Relaxed surfaces of InSbS4 (P2/m)

Miller indices refer to the conventional cell with roughly a = 6.5 Å, b = 3.7 Å, c = 6.6 Å, beta = 90.1°. A slab's termination, or an adsorbate's site, needn't be the most stable one. Unless it was free, the lattice is the bulk crystal's, which may come from another functional.

A (001) slab (2 In, 8 S and 2 Sb atoms), relaxed in RPBE:
12
Lattice="3.6679 0 0 0 6.3834 0 0 0 23.2402" pbc="T T F"
S 0 4.31 6.137
S 1.834 1.289 6.185
In 0 0.125 7.667
Sb 1.834 3.316 7.669
S 0 2.323 9.199
S 1.834 5.345 9.151
S 0 4.083 14.042
S 1.834 1.061 14.09
Sb 1.834 3.09 15.571
In 0 6.28 15.574
S 0 2.096 17.103
S 1.834 5.116 17.055

A (001) slab with H added as an adsorbate (1 H, 4 In, 16 S and 4 Sb atoms), relaxed in RPBE with the first 12 atoms held:
25
Lattice="-7.3358 0 0 -3.6679 -6.3834 0 0 0 23.2402" pbc="T T F"
S -9.17 -5.094 4.935
S -5.502 -5.094 4.935
S -7.336 -2.073 4.887
S -3.668 -2.073 4.887
In -7.336 -6.258 6.417
In -3.668 -6.258 6.417
Sb -5.502 -3.067 6.419
Sb -1.834 -3.067 6.419
S -7.336 -4.06 7.949
S -3.668 -4.06 7.949
S -5.502 -1.038 7.901
S -1.834 -1.038 7.901
S -5.852 -5.165 12.549
H -4.601 -5.695 12.574
S -3.627 -2.233 12.903
S -9.326 -5.386 13.045
S -7.403 -2.113 13.002
Sb -5.503 -3.22 14.447
In -3.653 -0.082 14.416
Sb -9.177 -3.258 14.455
In -7.146 -0.169 14.881
S -7.351 -4.309 15.947
S -3.667 -4.268 16.024
S -1.861 -1.157 15.973
S -5.308 -1.288 16.126

A (001) slab (4 In, 16 S and 4 Sb atoms), relaxed in RPBE with the first 12 atoms held:
24
Lattice="-7.3358 0 0 -3.6679 -6.3834 0 0 0 23.2402" pbc="T T F"
S -9.17 -5.094 4.935
S -5.502 -5.094 4.935
S -7.336 -2.073 4.887
S -3.668 -2.073 4.887
In -7.336 -6.258 6.417
In -3.668 -6.258 6.417
Sb -5.502 -3.067 6.419
Sb -1.834 -3.067 6.419
S -7.336 -4.06 7.949
S -3.668 -4.06 7.949
S -5.502 -1.038 7.901
S -1.834 -1.038 7.901
S -9.105 -5.289 12.83
S -5.441 -5.288 12.83
S -7.273 -2.268 12.777
S -3.606 -2.267 12.78
Sb -9.108 -3.26 14.309
Sb -5.439 -3.26 14.308
In -7.274 -0.068 14.308
In -3.605 -0.069 14.319
S -7.273 -4.251 15.842
S -3.605 -4.253 15.84
S -5.441 -1.234 15.793
S -1.77 -1.233 15.794
